Relaxed structures: F-43m BP(111)B on P63/mmc MoS2(0001)

4 cells of BP(111)B on 4 of MoS2(0001), with [1-10] along [11-20]; the film is strained by −0.8% and −0.8% in the plane and +0.3% along its normal. The learned potential PET-MAD placed the film on the substrate, for up to three pairs of terminations. DFT then relaxed up to 6 Å on each side of the interface, with the rest of the substrate held and the rest of the film rigid, and the same atoms of each slab alone.

The strained slab of F-43m BP(111)B alone (36 B and 36 P atoms), relaxed in r2SCAN+rVV10:
72
Lattice="6.3495 0 0 -3.1748 5.4989 0 0 0 35.84" pbc="T T F"
B 1.594 4.584 6.906
P -1.58 2.75 7.456
P 1.595 2.803 7.704
P 0.052 5.474 7.704
P 3.137 5.473 7.704
B -0.058 1.871 8.27
B 3.248 1.872 8.27
B -1.58 4.507 8.27
B 1.595 4.584 8.634
P 0.009 1.832 10.282
P 3.182 1.832 10.283
P -1.58 4.583 10.282
P 1.595 4.582 10.473
B 1.596 0.916 10.963
B 4.77 0.941 10.994
B -0.014 3.653 10.994
B 3.204 3.654 10.994
P 1.595 0.915 12.95
P 4.77 0.915 12.95
P 0.007 3.665 12.95
P 3.182 3.665 12.95
B -1.58 2.748 13.61
B 1.595 2.748 13.61
B -3.167 5.498 13.61
B 0.007 5.498 13.61
P -1.58 2.748 15.571
P 1.595 2.748 15.571
P -3.167 5.498 15.571
P 0.007 5.498 15.571
B 0.007 1.832 16.232
B 3.182 1.832 16.232
B -1.58 4.581 16.232
B 1.595 4.581 16.232
P 0.007 1.832 18.192
P 3.182 1.832 18.192
P -1.58 4.581 18.192
P 1.595 4.581 18.192
B 1.595 0.915 18.853
B 4.77 0.915 18.853
B 0.007 3.665 18.853
B 3.182 3.665 18.853
P 1.595 0.915 20.813
P 4.77 0.915 20.813
P 0.007 3.665 20.813
P 3.182 3.665 20.813
B -1.58 2.748 21.474
B 1.595 2.748 21.474
B -3.167 5.498 21.474
B 0.007 5.498 21.474
P -1.58 2.748 23.435
P 1.595 2.748 23.435
P -3.167 5.498 23.435
P 0.007 5.498 23.435
B 0.007 1.832 24.095
B 3.182 1.832 24.095
B -1.58 4.581 24.095
B 1.595 4.581 24.095
P 0.005 1.836 26.049
P 3.191 1.837 26.049
P -1.578 4.577 26.049
P 1.598 4.583 26.07
B 1.599 0.917 26.66
B 4.773 0.926 26.718
B 0.002 3.662 26.716
B 3.193 3.662 26.716
P 1.594 0.921 28.701
P 4.768 1.007 28.757
P -0.069 3.626 28.754
P 3.256 3.63 28.754
B 1.595 2.805 28.938
B 0.05 5.477 28.938
B 3.136 5.48 28.939

The interface (36 B, 16 Mo, 36 P and 32 S atoms), relaxed in r2SCAN+rVV10:
120
Lattice="6.3495 0 0 -3.1748 5.4989 0 0 0 60.48" pbc="T T F"
S 1.586 0.918 6.516
S 4.761 0.918 6.516
S -0.001 3.667 6.516
S 3.174 3.667 6.516
Mo -0.002 1.833 8.072
Mo 3.173 1.833 8.072
Mo -1.59 4.583 8.072
Mo 1.585 4.583 8.072
S 1.585 0.918 9.627
S 4.76 0.918 9.627
S -0.002 3.668 9.627
S 3.173 3.668 9.627
S 0 1.833 12.677
S 3.175 1.833 12.677
S -1.587 4.582 12.677
S 1.587 4.582 12.677
Mo 1.587 0.916 14.233
Mo 4.762 0.916 14.233
Mo 0 3.666 14.233
Mo 3.175 3.666 14.233
S 0 1.833 15.788
S 3.175 1.833 15.788
S -1.587 4.582 15.788
S 1.587 4.582 15.788
S 1.587 0.916 18.878
S 4.762 0.916 18.878
S 0 3.666 18.878
S 3.175 3.666 18.878
Mo 0 1.833 20.434
Mo 3.175 1.833 20.434
Mo -1.587 4.582 20.434
Mo 1.587 4.582 20.434
S 1.587 0.916 21.99
S 4.762 0.916 21.99
S 0 3.666 21.99
S 3.175 3.666 21.99
S 3.162 0.013 25.079
S 6.337 0.016 25.082
S 1.572 2.761 25.082
S 4.753 2.761 25.082
Mo -0.012 1.846 26.644
Mo 3.162 1.842 26.635
Mo -1.597 4.597 26.635
Mo 1.571 4.598 26.635
S 3.162 0.013 28.202
S 6.337 0.006 28.182
S 1.581 2.766 28.182
S 4.744 2.766 28.182
P 1.515 0.969 30.936
P 4.789 0.968 30.936
P -0.023 3.631 30.936
B -0.023 1.856 31.74
B 3.152 1.386 31.771
B -1.203 4.84 31.771
B 1.157 4.841 31.772
P -0.023 1.855 33.656
P 3.152 1.86 33.656
P -1.614 4.603 33.656
P 1.568 4.602 33.656
B 3.152 0.023 34.329
B 6.326 0.028 34.307
B 1.56 2.769 34.307
B 4.744 2.77 34.307
P 3.152 0.023 36.274
P 6.326 0.023 36.274
P 1.564 2.772 36.274
P 4.739 2.772 36.274
B 1.564 0.939 36.934
B 4.739 0.939 36.934
B -0.023 3.688 36.934
B 3.152 3.688 36.934
P 1.564 0.939 38.895
P 4.739 0.939 38.895
P -0.023 3.688 38.895
P 3.152 3.688 38.895
B -0.023 1.856 39.556
B 3.152 1.856 39.556
B -1.611 4.605 39.556
B 1.564 4.605 39.556
P -0.023 1.856 41.516
P 3.152 1.856 41.516
P -1.611 4.605 41.516
P 1.564 4.605 41.516
B 3.152 0.023 42.177
B 6.326 0.023 42.177
B 1.564 2.772 42.177
B 4.739 2.772 42.177
P 3.152 0.023 44.138
P 6.326 0.023 44.138
P 1.564 2.772 44.138
P 4.739 2.772 44.138
B 1.564 0.939 44.798
B 4.739 0.939 44.798
B -0.023 3.688 44.798
B 3.152 3.688 44.798
P 1.564 0.939 46.759
P 4.739 0.939 46.759
P -0.023 3.688 46.759
P 3.152 3.688 46.759
B -0.023 1.856 47.419
B 3.152 1.856 47.419
B -1.611 4.605 47.419
B 1.564 4.605 47.419
P -0.023 1.883 49.371
P 3.152 1.859 49.424
P -1.589 4.595 49.371
P 1.543 4.596 49.371
B 6.327 0.026 49.816
B 3.152 0.032 50.091
B 1.57 2.773 50.091
B 4.734 2.773 50.09
P 6.326 0.03 51.673
P 3.151 0.047 52.188
P 1.579 2.769 52.189
P 4.722 2.769 52.188
B -0.025 3.695 52.386
B 1.399 0.85 52.669
B 4.903 0.851 52.67
B 3.151 3.885 52.673
P 6.326 0.029 54.05

The strained slab of F-43m BP(111)B alone (36 B and 36 P atoms), relaxed in r2SCAN+rVV10:
72
Lattice="6.3495 0 0 -3.1748 5.4989 0 0 0 38.4" pbc="T T F"
P 1.491 0.982 7.668
P 4.796 0.982 7.668
P -0.031 3.618 7.668
B 3.143 1.412 8.481
B -0.031 1.861 8.518
B -1.23 4.835 8.48
B 1.167 4.835 8.481
P -0.031 1.861 10.413
P 3.144 1.877 10.376
P -1.633 4.602 10.375
P 1.571 4.602 10.376
B 3.143 0.028 11.033
B 6.319 0.03 11.045
B 1.554 2.776 11.045
B 4.733 2.776 11.045
P 3.144 0.027 13.005
P 6.318 0.027 13.005
P 1.556 2.777 13.005
P 4.731 2.777 13.005
B 1.556 0.944 13.665
B 4.731 0.944 13.665
B -0.031 3.693 13.665
B 3.144 3.693 13.665
P 1.556 0.944 15.626
P 4.731 0.944 15.626
P -0.031 3.693 15.626
P 3.144 3.693 15.626
B -0.031 1.86 16.287
B 3.144 1.86 16.287
B -1.619 4.61 16.287
B 1.556 4.61 16.287
P -0.031 1.86 18.247
P 3.144 1.86 18.247
P -1.619 4.61 18.247
P 1.556 4.61 18.247
B 3.144 0.027 18.908
B 6.318 0.027 18.908
B 1.556 2.777 18.908
B 4.731 2.777 18.908
P 3.144 0.027 20.869
P 6.318 0.027 20.869
P 1.556 2.777 20.869
P 4.731 2.777 20.869
B 1.556 0.944 21.529
B 4.731 0.944 21.529
B -0.031 3.693 21.529
B 3.144 3.693 21.529
P 1.556 0.944 23.49
P 4.731 0.944 23.49
P -0.031 3.693 23.49
P 3.144 3.693 23.49
B -0.031 1.86 24.151
B 3.144 1.86 24.151
B -1.619 4.61 24.151
B 1.556 4.61 24.151
P -0.031 1.888 26.102
P -1.597 4.6 26.102
P 1.535 4.6 26.102
P 3.144 1.863 26.155
B 6.319 0.03 26.547
B 3.144 0.037 26.822
B 1.562 2.778 26.822
B 4.726 2.777 26.821
P 6.318 0.035 28.404
P 3.143 0.052 28.919
P 1.571 2.774 28.919
P 4.714 2.774 28.919
B -0.033 3.699 29.117
B 1.391 0.855 29.4
B 4.895 0.856 29.4
B 3.143 3.89 29.404
P 6.318 0.034 30.781
